Relaxed surfaces of Ti10Li4NaB24 (P6/mmm)

Miller indices refer to the conventional cell with roughly a = 6.1 Å, c = 24.7 Å. A slab's termination, or an adsorbate's site, needn't be the most stable one. Unless it was free, the lattice is the bulk crystal's, which may come from another functional.

A (11-21) slab (192 B, 32 Li, 8 Na and 80 Ti atoms), relaxed in r2SCAN with the first 120 atoms held:
312
Lattice="10.4833 0 0 5.2417 25.3798 0 0 0 27.6005" pbc="T T F"
Ti 5.242 24.658 11.549
Ti 10.483 24.658 11.549
B 1.747 0.876 11.741
B 3.494 0.876 11.741
B 6.989 0.876 11.741
B 8.736 0.876 11.741
Ti 5.242 2.477 11.933
Ti 10.483 2.477 11.933
Li 7.863 15.072 11.922
Li 13.104 15.072 11.922
B 1.747 4.074 12.125
B 3.494 4.075 12.125
B 6.989 4.075 12.125
B 8.736 4.074 12.125
B 4.369 16.513 12.094
B 6.115 16.513 12.094
B 9.61 16.512 12.096
B 11.356 16.512 12.096
Ti 5.242 5.673 12.317
Ti 10.483 5.67 12.317
Ti 7.863 18.083 12.284
Ti 13.104 18.083 12.284
B 1.746 7.243 12.506
B 3.494 7.242 12.506
B 6.989 7.242 12.506
B 8.738 7.243 12.506
B 4.368 19.682 12.476
B 6.115 19.682 12.476
B 9.61 19.682 12.476
B 11.357 19.682 12.476
Li 5.242 8.684 12.679
Li 10.483 8.726 12.684
Ti 7.863 21.279 12.667
Ti 13.104 21.279 12.667
B 6.115 22.88 12.86
B 9.61 22.88 12.86
B 11.357 22.88 12.86
B 14.851 22.88 12.86
Na 3.494 11.788 13.052
Na 6.989 11.788 13.052
Ti 7.863 24.478 13.052
Ti 13.104 24.478 13.052
B 0.874 0.696 13.244
B 4.368 0.696 13.244
B 6.115 0.696 13.244
B 9.61 0.696 13.244
Ti 2.621 2.296 13.436
Ti 7.863 2.296 13.436
Li 5.242 14.892 13.424
Li 10.483 14.85 13.419
B 0.874 3.894 13.628
B 4.368 3.894 13.628
B 6.115 3.894 13.628
B 9.61 3.894 13.628
B 3.494 16.334 13.598
B 6.989 16.334 13.598
B 8.738 16.332 13.597
B 12.229 16.332 13.597
Ti 2.621 5.492 13.82
Ti 7.863 5.492 13.82
Ti 5.242 17.903 13.786
Ti 10.483 17.906 13.786
B 4.369 7.063 14.009
B 6.115 7.063 14.009
B 9.61 7.063 14.007
B 11.356 7.063 14.007
B 6.989 19.501 13.978
B 8.736 19.501 13.978
B 12.231 19.501 13.978
B 13.978 19.501 13.978
Li 2.621 8.503 14.181
Li 7.863 8.503 14.181
Ti 5.242 21.099 14.17
Ti 10.483 21.099 14.17
B 6.989 22.699 14.362
B 8.736 22.699 14.362
B 12.231 22.699 14.362
B 13.978 22.699 14.362
Ti 5.242 24.297 14.554
Ti 10.483 24.297 14.554
B 1.747 0.516 14.746
B 3.494 0.515 14.746
B 6.989 0.515 14.746
B 8.736 0.516 14.746
Ti 5.242 2.116 14.938
Ti 10.483 2.116 14.938
Li 7.863 14.712 14.927
Li 13.104 14.712 14.927
B 1.747 3.714 15.13
B 3.494 3.713 15.13
B 6.989 3.713 15.13
B 8.736 3.714 15.13
B 4.369 16.152 15.101
B 6.115 16.152 15.101
B 9.61 16.152 15.098
B 11.356 16.152 15.098
Ti 5.242 5.309 15.322
Ti 10.483 5.312 15.322
Ti 7.863 17.722 15.288
Ti 13.104 17.722 15.288
B 1.747 6.881 15.51
B 3.496 6.883 15.511
B 6.987 6.883 15.511
B 8.736 6.881 15.51
B 4.368 19.321 15.48
B 6.115 19.321 15.48
B 9.61 19.321 15.48
B 11.357 19.321 15.48
Li 10.483 8.323 15.684
Li 5.242 8.365 15.689
Ti 7.863 20.918 15.672
Ti 13.104 20.918 15.672
B 6.115 22.519 15.864
B 9.61 22.519 15.864
B 11.357 22.519 15.864
B 14.851 22.519 15.864
Na 8.736 11.427 16.056
Na 12.231 11.427 16.056
Ti 7.863 24.117 16.056
Ti 13.104 24.117 16.056
Li 5.242 15.896 7.169
Li 10.483 15.854 7.209
B 7.08 17.09 7.667
B 8.642 17.091 7.672
B 12.324 17.091 7.672
B 13.886 17.09 7.667
Ti 5.242 18.778 7.782
Ti 10.483 18.777 7.782
B 7.014 20.259 7.996
B 8.711 20.261 7.997
B 12.256 20.261 7.997
B 13.953 20.259 7.996
Ti 5.242 21.861 8.148
Ti 10.483 21.862 8.148
B 7.02 23.428 8.377
B 8.705 23.428 8.378
B 12.262 23.428 8.378
B 13.946 23.428 8.377
Ti 5.242 25.027 8.534
Ti 10.483 25.027 8.534
B 1.779 1.24 8.764
B 3.462 1.24 8.765
B 7.021 1.24 8.765
B 8.704 1.24 8.764
Ti 5.242 2.822 8.914
Ti 10.483 2.821 8.914
Li 7.872 15.448 8.943
Li 13.095 15.448 8.943
B 4.38 16.908 9.034
B 6.103 16.908 9.034
B 9.622 16.923 9.036
B 11.345 16.923 9.036
B 1.773 4.421 9.146
B 3.469 4.42 9.146
B 7.015 4.42 9.146
B 8.71 4.421 9.146
Ti 5.242 5.923 9.294
Ti 10.483 5.921 9.295
Ti 7.862 18.51 9.307
Ti 13.105 18.51 9.307
Li 5.242 8.911 9.478
Li 10.483 8.887 9.461
B 4.371 20.086 9.462
B 6.112 20.086 9.462
B 9.613 20.087 9.463
B 11.354 20.087 9.463
B 1.839 7.587 9.589
B 3.405 7.581 9.59
B 7.078 7.581 9.59
B 8.644 7.587 9.589
Ti 7.863 21.667 9.647
Ti 13.104 21.667 9.647
B 6.112 23.259 9.831
B 9.613 23.259 9.831
B 11.353 23.259 9.831
B 14.855 23.259 9.831
Na 8.636 12.038 9.918
Na 12.33 12.038 9.918
Ti 7.862 24.848 10.024
Ti 13.104 24.848 10.024
B 0.871 1.058 10.215
B 4.371 1.058 10.216
B 6.112 1.058 10.216
B 9.613 1.058 10.215
Ti 2.621 2.653 10.412
Ti 7.863 2.653 10.412
Li 5.242 15.253 10.39
Li 10.483 15.259 10.367
B 4.371 4.238 10.608
B 6.112 4.238 10.608
B 9.613 4.237 10.608
B 11.354 4.237 10.608
B 3.488 16.715 10.579
B 6.995 16.715 10.579
B 8.731 16.719 10.58
B 12.236 16.719 10.58
Ti 2.62 5.812 10.838
Ti 7.863 5.812 10.838
Ti 5.242 18.282 10.766
Ti 10.483 18.286 10.767
B 4.38 7.411 10.959
B 6.103 7.411 10.959
B 9.623 7.413 10.96
B 11.344 7.413 10.96
B 6.985 19.886 10.977
B 8.74 19.886 10.977
B 12.227 19.886 10.977
B 13.982 19.886 10.977
Li 2.623 8.875 11.23
Li 7.86 8.875 11.23
Ti 5.242 21.474 11.182
Ti 10.483 21.474 11.182
B 6.985 23.069 11.351
B 8.74 23.069 11.351
B 12.227 23.069 11.351
B 13.981 23.069 11.351
B 0.877 0.326 16.254
B 4.364 0.326 16.254
B 6.119 0.326 16.254
B 9.606 0.326 16.254
Ti 2.621 1.921 16.423
Ti 7.863 1.921 16.423
Li 5.242 14.463 16.382
Li 10.483 14.519 16.398
B 0.878 3.509 16.629
B 4.363 3.508 16.628
B 6.12 3.508 16.628
B 9.606 3.509 16.629
B 3.482 15.983 16.646
B 7.001 15.983 16.646
B 8.726 15.989 16.647
B 12.241 15.989 16.647
Ti 2.621 5.111 16.84
Ti 7.863 5.111 16.84
Ti 5.242 17.585 16.771
Ti 10.483 17.59 16.765
B 4.376 6.68 17.026
B 6.107 6.68 17.026
B 9.616 6.678 17.028
B 11.35 6.678 17.028
B 6.992 19.158 16.998
B 8.733 19.159 16.998
B 12.234 19.159 16.998
B 13.975 19.158 16.998
Li 2.623 8.119 17.239
Li 7.86 8.119 17.239
Ti 5.242 20.743 17.194
Ti 10.483 20.743 17.193
B 6.992 22.338 17.39
B 8.733 22.337 17.39
B 12.234 22.337 17.39
B 13.975 22.338 17.39
Ti 5.242 23.927 17.581
Ti 10.483 23.927 17.582
B 1.751 0.136 17.774
B 3.491 0.136 17.774
B 6.992 0.136 17.774
B 8.732 0.136 17.774
Ti 5.242 1.727 17.958
Ti 10.483 1.727 17.958
B 4.459 15.802 18.01
B 6.024 15.802 18.01
B 9.701 15.833 18.02
B 11.266 15.833 18.02
B 1.75 3.307 18.144
B 3.491 3.306 18.142
B 6.992 3.306 18.142
B 8.733 3.307 18.144
Li 7.882 14.497 18.121
Li 13.084 14.497 18.121
Ti 5.242 4.881 18.295
Ti 10.483 4.883 18.299
Ti 7.862 17.474 18.311
Ti 13.104 17.474 18.311
B 4.394 18.976 18.46
B 6.089 18.976 18.46
B 9.635 18.977 18.46
B 11.331 18.977 18.46
B 1.76 6.474 18.571
B 3.485 6.466 18.571
B 6.998 6.466 18.571
B 8.724 6.474 18.571
Li 5.242 7.963 18.686
Li 10.483 7.989 18.667
Ti 7.862 20.574 18.691
Ti 13.104 20.574 18.691
B 6.083 22.156 18.841
B 9.642 22.155 18.841
B 11.325 22.155 18.841
B 14.883 22.156 18.841
Na 3.468 10.995 19.022
Na 7.015 10.995 19.022
Ti 7.862 23.748 19.071
Ti 13.104 23.748 19.071
B 6.084 25.346 19.228
B 9.641 25.346 19.228
B 11.326 25.346 19.228
B 14.883 25.346 19.228
Ti 2.621 1.532 19.457
Ti 7.862 1.532 19.457
B 0.848 3.131 19.609
B 4.392 3.132 19.609
B 6.091 3.132 19.609
B 9.635 3.131 19.609
Ti 2.623 4.616 19.825
Ti 7.861 4.616 19.825
B 4.46 6.278 19.939
B 6.023 6.278 19.939
B 9.703 6.308 19.932
B 11.263 6.308 19.932
Li 2.634 7.522 20.406
Li 7.849 7.522 20.406

A (11-22) slab (192 B, 32 Li, 8 Na and 80 Ti atoms), relaxed in r2SCAN with the first 164 atoms held:
312
Lattice="10.4833 0 0 0 25.9154 0 0 0 29.5537" pbc="T T F"
Li 5.242 7.797 11.845
Li 2.621 14.231 11.834
Li 7.863 14.231 11.834
Ti 0 20.663 11.822
Ti 5.242 20.663 11.822
Ti 2.621 1.365 11.856
Ti 7.863 1.365 11.856
Li 0 7.838 11.855
B 0.874 2.93 12.232
B 4.368 2.93 12.232
B 6.115 2.93 12.232
B 9.61 2.93 12.232
B 0.873 15.641 12.174
B 4.369 15.641 12.171
B 6.115 15.641 12.171
B 9.61 15.641 12.174
B 1.747 22.23 12.199
B 3.494 22.23 12.199
B 6.989 22.23 12.199
B 8.736 22.23 12.199
Ti 2.621 17.179 12.542
Ti 7.863 17.179 12.542
Ti 2.621 4.495 12.608
Ti 7.863 4.495 12.608
Na 3.494 10.837 12.575
Na 6.989 10.837 12.575
Ti 0 23.795 12.575
Ti 5.242 23.795 12.575
B 0.874 18.745 12.918
B 4.368 18.745 12.918
B 6.115 18.745 12.918
B 9.61 18.745 12.918
B 0.873 6.034 12.976
B 4.369 6.033 12.978
B 6.115 6.033 12.978
B 9.61 6.034 12.976
B 1.747 25.36 12.951
B 3.494 25.36 12.951
B 6.989 25.36 12.951
B 8.736 25.36 12.951
Ti 0 1.012 13.327
Ti 5.242 1.012 13.327
Li 2.621 7.444 13.316
Li 7.863 7.444 13.316
Li 0 13.836 13.295
Li 5.242 13.877 13.305
Ti 2.621 20.309 13.294
Ti 7.863 20.309 13.294
B 1.746 15.288 13.644
B 3.494 15.289 13.644
B 6.989 15.289 13.644
B 8.738 15.288 13.644
B 1.747 2.577 13.703
B 3.494 2.577 13.703
B 6.989 2.577 13.703
B 8.736 2.577 13.703
B 0.874 21.877 13.67
B 4.368 21.877 13.67
B 6.115 21.877 13.67
B 9.61 21.877 13.67
Ti 0 16.829 14.014
Ti 5.242 16.826 14.013
Ti 2.621 23.442 14.046
Ti 7.863 23.442 14.046
Ti 0 4.142 14.079
Ti 5.242 4.139 14.078
B 1.747 5.679 14.448
B 3.496 5.68 14.448
B 6.987 5.68 14.448
B 8.736 5.679 14.448
B 1.747 18.391 14.389
B 3.494 18.391 14.389
B 6.989 18.391 14.389
B 8.736 18.391 14.389
B 0.874 25.007 14.422
B 4.368 25.007 14.422
B 6.115 25.007 14.422
B 9.61 25.007 14.422
Ti 2.621 0.659 14.798
Ti 7.863 0.659 14.798
Li 0 7.091 14.787
Li 5.242 7.132 14.797
Li 2.621 13.524 14.776
Li 7.863 13.524 14.776
Ti 0 19.956 14.765
Ti 5.242 19.956 14.765
B 0.873 14.935 15.114
B 4.369 14.934 15.116
B 6.115 14.934 15.116
B 9.61 14.935 15.114
B 1.747 21.523 15.142
B 3.494 21.523 15.142
B 6.989 21.523 15.142
B 8.736 21.523 15.142
B 0.874 2.223 15.174
B 4.368 2.223 15.174
B 6.115 2.223 15.174
B 9.61 2.223 15.174
Na 1.747 10.131 15.517
Na 8.736 10.131 15.517
Ti 2.621 16.473 15.485
Ti 7.863 16.473 15.485
Ti 0 23.088 15.517
Ti 5.242 23.088 15.517
Ti 2.621 3.788 15.55
Ti 7.863 3.788 15.55
B 0.873 5.326 15.921
B 4.369 5.327 15.918
B 6.115 5.327 15.918
B 9.61 5.326 15.921
B 0.874 18.038 15.861
B 4.368 18.038 15.861
B 6.115 18.038 15.861
B 9.61 18.038 15.861
B 1.747 24.653 15.893
B 3.494 24.653 15.893
B 6.989 24.653 15.893
B 8.736 24.653 15.893
Li 5.242 13.13 16.238
Li 0 13.171 16.248
Ti 2.621 19.603 16.236
Ti 7.863 19.603 16.236
Ti 0 0.305 16.27
Ti 5.242 0.305 16.27
Li 2.621 6.737 16.259
Li 7.863 6.737 16.259
B 1.747 1.87 16.646
B 3.494 1.87 16.646
B 6.989 1.87 16.646
B 8.736 1.87 16.646
B 1.747 14.583 16.587
B 3.496 14.581 16.586
B 6.987 14.581 16.586
B 8.736 14.583 16.587
B 0.874 21.17 16.613
B 4.368 21.17 16.613
B 6.115 21.17 16.613
B 9.61 21.17 16.613
Ti 0 3.432 17.021
Ti 5.242 3.435 17.022
Ti 0 16.119 16.956
Ti 5.242 16.122 16.957
Ti 2.621 22.735 16.989
Ti 7.863 22.735 16.989
B 1.747 17.684 17.332
B 3.494 17.685 17.332
B 6.989 17.685 17.332
B 8.736 17.684 17.332
B 1.746 4.973 17.391
B 3.494 4.972 17.391
B 6.989 4.972 17.391
B 8.738 4.973 17.391
B 0.874 24.3 17.365
B 4.368 24.3 17.365
B 6.115 24.3 17.365
B 9.61 24.3 17.365
Li 0 6.425 17.74
Li 5.242 6.384 17.73
Li 2.621 12.817 17.719
Li 7.863 12.817 17.719
Ti 0 19.249 17.708
Ti 5.242 19.249 17.708
Ti 2.621 25.867 17.741
Ti 7.863 25.867 17.741
Li 0 15.547 7.25
Li 5.242 15.595 7.213
B 1.841 16.719 7.847
B 3.403 16.719 7.841
B 7.08 16.719 7.841
B 8.643 16.719 7.847
Ti 0 18.386 8.147
Ti 5.242 18.386 8.147
B 1.772 19.835 8.532
B 3.469 19.834 8.531
B 7.014 19.834 8.531
B 8.711 19.835 8.532
Li 2.611 14.944 8.922
Li 7.872 14.944 8.922
Ti 0 21.411 8.873
Ti 5.242 21.41 8.873
B 0.861 16.397 9.183
B 4.381 16.383 9.178
B 6.103 16.383 9.178
B 9.622 16.397 9.183
B 1.778 22.942 9.285
B 3.463 22.942 9.284
B 7.02 22.942 9.284
B 8.705 22.942 9.285
Na 1.816 11.525 9.584
Na 8.667 11.525 9.584
Ti 2.621 17.945 9.63
Ti 7.862 17.945 9.63
Ti 0 24.513 9.627
Ti 5.242 24.513 9.627
B 1.781 0.157 10.042
B 3.461 0.158 10.042
B 7.022 0.158 10.042
B 8.703 0.157 10.042
B 0.871 19.492 9.967
B 4.371 19.491 9.967
B 6.112 19.491 9.967
B 9.612 19.492 9.967
Li 0 14.585 10.319
Li 5.242 14.579 10.338
Ti 2.621 21.042 10.334
Ti 7.862 21.042 10.334
Ti 0 1.72 10.381
Ti 5.242 1.718 10.381
B 1.753 16.02 10.692
B 3.488 16.016 10.69
B 6.996 16.016 10.69
B 8.731 16.02 10.692
B 0.871 22.602 10.708
B 4.371 22.602 10.708
B 6.112 22.602 10.708
B 9.613 22.602 10.708
B 1.772 3.276 10.795
B 3.469 3.277 10.796
B 7.015 3.277 10.796
B 8.711 3.276 10.795
Ti 0 4.774 11.131
Ti 5.242 4.772 11.132
Ti 0 17.558 11.058
Ti 5.242 17.553 11.056
Ti 2.621 24.16 11.084
Ti 7.862 24.16 11.084
B 3.498 19.117 11.45
B 6.985 19.117 11.45
B 1.744 19.118 11.45
B 8.74 19.118 11.45
B 0.871 25.722 11.458
B 4.371 25.722 11.458
B 6.112 25.722 11.458
B 9.613 25.722 11.458
B 1.831 6.389 11.611
B 3.408 6.391 11.612
B 7.075 6.391 11.612
B 8.653 6.389 11.611
B 4.454 14.219 17.946
B 6.029 14.219 17.946
B 0.788 14.234 17.954
B 9.695 14.234 17.954
B 0.877 1.498 18.114
B 4.364 1.498 18.114
B 6.119 1.498 18.114
B 9.606 1.498 18.114
B 1.75 20.808 18.105
B 3.491 20.808 18.105
B 6.992 20.808 18.105
B 8.733 20.808 18.105
Ti 2.621 15.842 18.434
Ti 7.862 15.842 18.434
Ti 2.62 3.062 18.507
Ti 7.863 3.062 18.507
Ti 0 22.37 18.48
Ti 5.242 22.37 18.479
Na 3.406 9.323 18.63
Na 7.078 9.323 18.63
B 0.848 17.338 18.768
B 4.394 17.338 18.768
B 6.09 17.338 18.768
B 9.635 17.338 18.768
B 0.866 4.607 18.877
B 4.376 4.593 18.873
B 6.108 4.593 18.873
B 9.617 4.607 18.877
B 1.75 23.928 18.855
B 3.491 23.928 18.855
B 6.992 23.928 18.855
B 8.733 23.928 18.855
Li 2.634 5.982 19.222
Li 7.849 5.982 19.222
Ti 2.621 18.895 19.183
Ti 7.863 18.895 19.183
Ti 0 25.489 19.229
Ti 5.242 25.488 19.23
B 0.84 20.457 19.521
B 4.402 20.457 19.521
B 6.081 20.457 19.521
B 9.643 20.457 19.521
B 1.75 1.123 19.597
B 3.491 1.123 19.596
B 6.992 1.123 19.596
B 8.733 1.123 19.597
Ti 0 2.67 19.934
Ti 5.242 2.67 19.935
Ti 2.62 22.017 19.937
Ti 7.863 22.017 19.937
B 0.843 23.588 20.279
B 4.399 23.588 20.279
B 6.084 23.588 20.279
B 9.641 23.588 20.279
B 1.76 4.228 20.389
B 3.483 4.224 20.388
B 7 4.224 20.388
B 8.724 4.228 20.389
Li 5.242 5.692 20.637
Li 0 5.659 20.657
Ti 2.62 25.119 20.691
Ti 7.864 25.119 20.691
B 0.849 0.78 21.032
B 4.393 0.78 21.032
B 6.09 0.78 21.032
B 9.634 0.78 21.032
Ti 2.621 2.223 21.417
Ti 7.862 2.223 21.417
B 0.781 3.893 21.725
B 4.461 3.901 21.723
B 6.022 3.901 21.723
B 9.702 3.893 21.725
Li 2.623 5.011 22.356
Li 7.86 5.011 22.356

A (11-22) slab (192 B, 32 Li, 8 Na and 80 Ti atoms), relaxed in r2SCAN with the first 164 atoms held:
312
Lattice="10.4833 0 0 0 25.9154 0 0 0 29.5537" pbc="T T F"
Li 5.242 7.797 11.845
Li 2.621 14.231 11.834
Li 7.863 14.231 11.834
Ti 0 20.663 11.822
Ti 5.242 20.663 11.822
Ti 2.621 1.365 11.856
Ti 7.863 1.365 11.856
Li 0 7.838 11.855
B 0.874 2.93 12.232
B 4.368 2.93 12.232
B 6.115 2.93 12.232
B 9.61 2.93 12.232
B 0.873 15.641 12.174
B 4.369 15.641 12.171
B 6.115 15.641 12.171
B 9.61 15.641 12.174
B 1.747 22.23 12.199
B 3.494 22.23 12.199
B 6.989 22.23 12.199
B 8.736 22.23 12.199
Ti 2.621 17.179 12.542
Ti 7.863 17.179 12.542
Ti 2.621 4.495 12.608
Ti 7.863 4.495 12.608
Na 3.494 10.837 12.575
Na 6.989 10.837 12.575
Ti 0 23.795 12.575
Ti 5.242 23.795 12.575
B 0.874 18.745 12.918
B 4.368 18.745 12.918
B 6.115 18.745 12.918
B 9.61 18.745 12.918
B 0.873 6.034 12.976
B 4.369 6.033 12.978
B 6.115 6.033 12.978
B 9.61 6.034 12.976
B 1.747 25.36 12.951
B 3.494 25.36 12.951
B 6.989 25.36 12.951
B 8.736 25.36 12.951
Ti 0 1.012 13.327
Ti 5.242 1.012 13.327
Li 2.621 7.444 13.316
Li 7.863 7.444 13.316
Li 0 13.836 13.295
Li 5.242 13.877 13.305
Ti 2.621 20.309 13.294
Ti 7.863 20.309 13.294
B 1.746 15.288 13.644
B 3.494 15.289 13.644
B 6.989 15.289 13.644
B 8.738 15.288 13.644
B 1.747 2.577 13.703
B 3.494 2.577 13.703
B 6.989 2.577 13.703
B 8.736 2.577 13.703
B 0.874 21.877 13.67
B 4.368 21.877 13.67
B 6.115 21.877 13.67
B 9.61 21.877 13.67
Ti 0 16.829 14.014
Ti 5.242 16.826 14.013
Ti 2.621 23.442 14.046
Ti 7.863 23.442 14.046
Ti 0 4.142 14.079
Ti 5.242 4.139 14.078
B 1.747 5.679 14.448
B 3.496 5.68 14.448
B 6.987 5.68 14.448
B 8.736 5.679 14.448
B 1.747 18.391 14.389
B 3.494 18.391 14.389
B 6.989 18.391 14.389
B 8.736 18.391 14.389
B 0.874 25.007 14.422
B 4.368 25.007 14.422
B 6.115 25.007 14.422
B 9.61 25.007 14.422
Ti 2.621 0.659 14.798
Ti 7.863 0.659 14.798
Li 0 7.091 14.787
Li 5.242 7.132 14.797
Li 2.621 13.524 14.776
Li 7.863 13.524 14.776
Ti 0 19.956 14.765
Ti 5.242 19.956 14.765
B 0.873 14.935 15.114
B 4.369 14.934 15.116
B 6.115 14.934 15.116
B 9.61 14.935 15.114
B 1.747 21.523 15.142
B 3.494 21.523 15.142
B 6.989 21.523 15.142
B 8.736 21.523 15.142
B 0.874 2.223 15.174
B 4.368 2.223 15.174
B 6.115 2.223 15.174
B 9.61 2.223 15.174
Na 1.747 10.131 15.517
Na 8.736 10.131 15.517
Ti 2.621 16.473 15.485
Ti 7.863 16.473 15.485
Ti 0 23.088 15.517
Ti 5.242 23.088 15.517
Ti 2.621 3.788 15.55
Ti 7.863 3.788 15.55
B 0.873 5.326 15.921
B 4.369 5.327 15.918
B 6.115 5.327 15.918
B 9.61 5.326 15.921
B 0.874 18.038 15.861
B 4.368 18.038 15.861
B 6.115 18.038 15.861
B 9.61 18.038 15.861
B 1.747 24.653 15.893
B 3.494 24.653 15.893
B 6.989 24.653 15.893
B 8.736 24.653 15.893
Li 5.242 13.13 16.238
Li 0 13.171 16.248
Ti 2.621 19.603 16.236
Ti 7.863 19.603 16.236
Ti 0 0.305 16.27
Ti 5.242 0.305 16.27
Li 2.621 6.737 16.259
Li 7.863 6.737 16.259
B 1.747 1.87 16.646
B 3.494 1.87 16.646
B 6.989 1.87 16.646
B 8.736 1.87 16.646
B 1.747 14.583 16.587
B 3.496 14.581 16.586
B 6.987 14.581 16.586
B 8.736 14.583 16.587
B 0.874 21.17 16.613
B 4.368 21.17 16.613
B 6.115 21.17 16.613
B 9.61 21.17 16.613
Ti 0 3.432 17.021
Ti 5.242 3.435 17.022
Ti 0 16.119 16.956
Ti 5.242 16.122 16.957
Ti 2.621 22.735 16.989
Ti 7.863 22.735 16.989
B 1.747 17.684 17.332
B 3.494 17.685 17.332
B 6.989 17.685 17.332
B 8.736 17.684 17.332
B 1.746 4.973 17.391
B 3.494 4.972 17.391
B 6.989 4.972 17.391
B 8.738 4.973 17.391
B 0.874 24.3 17.365
B 4.368 24.3 17.365
B 6.115 24.3 17.365
B 9.61 24.3 17.365
Li 0 6.425 17.74
Li 5.242 6.384 17.73
Li 2.621 12.817 17.719
Li 7.863 12.817 17.719
Ti 0 19.249 17.708
Ti 5.242 19.249 17.708
Ti 2.621 25.867 17.741
Ti 7.863 25.867 17.741
Li 0 15.638 7.185
Li 5.242 15.634 7.188
B 1.839 16.732 7.83
B 3.403 16.73 7.832
B 7.08 16.73 7.832
B 8.644 16.732 7.83
Ti 0 18.401 8.145
Ti 5.242 18.399 8.145
B 1.772 19.838 8.532
B 3.47 19.838 8.532
B 7.013 19.838 8.532
B 8.711 19.838 8.532
Li 2.622 14.974 8.902
Li 7.862 14.974 8.902
Ti 0 21.413 8.873
Ti 5.242 21.412 8.872
B 0.862 16.393 9.169
B 4.38 16.388 9.171
B 6.103 16.388 9.171
B 9.621 16.393 9.169
B 1.778 22.942 9.285
B 3.464 22.942 9.285
B 7.02 22.942 9.285
B 8.705 22.942 9.285
Ti 2.621 17.946 9.63
Ti 7.862 17.946 9.63
Ti 0 24.512 9.627
Ti 5.242 24.512 9.627
B 1.781 0.158 10.043
B 3.461 0.158 10.042
B 7.023 0.158 10.042
B 8.702 0.158 10.043
B 0.871 19.493 9.968
B 4.371 19.493 9.967
B 6.112 19.493 9.967
B 9.613 19.493 9.968
Li 5.242 14.62 10.347
Li 0 14.653 10.334
Ti 2.621 21.042 10.335
Ti 7.863 21.042 10.335
Ti 0 1.72 10.38
Ti 5.242 1.72 10.381
B 1.754 16.01 10.684
B 3.489 16.01 10.684
B 6.995 16.01 10.684
B 8.73 16.01 10.684
B 0.871 22.603 10.709
B 4.371 22.603 10.709
B 6.112 22.603 10.709
B 9.613 22.603 10.709
B 1.772 3.277 10.796
B 3.469 3.277 10.796
B 7.015 3.277 10.796
B 8.711 3.277 10.796
Ti 0 4.774 11.13
Ti 5.242 4.771 11.131
Ti 0 17.552 11.055
Ti 5.242 17.553 11.054
Ti 2.621 24.16 11.084
Ti 7.862 24.16 11.084
B 1.744 19.117 11.45
B 3.498 19.117 11.45
B 6.985 19.117 11.45
B 8.74 19.117 11.45
B 0.87 25.722 11.458
B 4.371 25.722 11.458
B 6.112 25.722 11.458
B 9.613 25.722 11.458
B 1.831 6.388 11.612
B 3.408 6.392 11.613
B 7.075 6.392 11.613
B 8.652 6.388 11.612
B 4.455 14.219 17.945
B 6.028 14.219 17.945
B 0.787 14.233 17.952
B 9.696 14.233 17.952
B 0.878 1.497 18.113
B 4.364 1.497 18.114
B 6.119 1.497 18.114
B 9.605 1.497 18.113
B 1.75 20.808 18.105
B 3.492 20.809 18.105
B 6.992 20.809 18.105
B 8.733 20.808 18.105
Na 3.556 9.401 18.305
Na 6.928 9.401 18.305
Ti 2.621 15.844 18.43
Ti 7.862 15.844 18.43
Ti 2.621 3.06 18.508
Ti 7.863 3.06 18.508
Ti 0 22.37 18.48
Ti 5.242 22.37 18.479
B 0.848 17.338 18.769
B 4.393 17.337 18.768
B 6.09 17.337 18.768
B 9.635 17.338 18.769
B 0.865 4.6 18.872
B 4.375 4.597 18.873
B 6.108 4.597 18.873
B 9.618 4.6 18.872
B 1.75 23.927 18.855
B 3.491 23.927 18.855
B 6.992 23.927 18.855
B 8.733 23.927 18.855
Li 2.622 6.007 19.242
Li 7.861 6.007 19.242
Ti 2.621 18.895 19.183
Ti 7.862 18.895 19.183
Ti 0 25.487 19.229
Ti 5.242 25.487 19.229
B 0.84 20.456 19.522
B 4.402 20.457 19.522
B 6.082 20.457 19.522
B 9.643 20.456 19.522
B 1.75 1.121 19.596
B 3.492 1.122 19.597
B 6.991 1.122 19.597
B 8.733 1.121 19.596
Ti 0 2.665 19.93
Ti 5.242 2.669 19.934
Ti 2.621 22.017 19.936
Ti 7.863 22.017 19.936
B 0.842 23.588 20.28
B 4.399 23.588 20.279
B 6.084 23.588 20.279
B 9.641 23.588 20.28
B 1.757 4.212 20.382
B 3.481 4.22 20.384
B 7.002 4.22 20.384
B 8.727 4.212 20.382
Li 5.242 5.715 20.645
Li 0 5.691 20.669
Ti 2.62 25.119 20.69
Ti 7.863 25.119 20.69
B 0.849 0.778 21.032
B 4.394 0.777 21.032
B 6.09 0.777 21.032
B 9.634 0.778 21.032
Na 1.774 8.664 21.203
Na 8.709 8.664 21.203
Ti 2.618 2.229 21.417
Ti 7.866 2.229 21.417
B 0.781 3.87 21.719
B 4.462 3.904 21.717
B 6.021 3.904 21.717
B 9.702 3.87 21.719
Li 2.604 5.056 22.32
Li 7.879 5.056 22.32
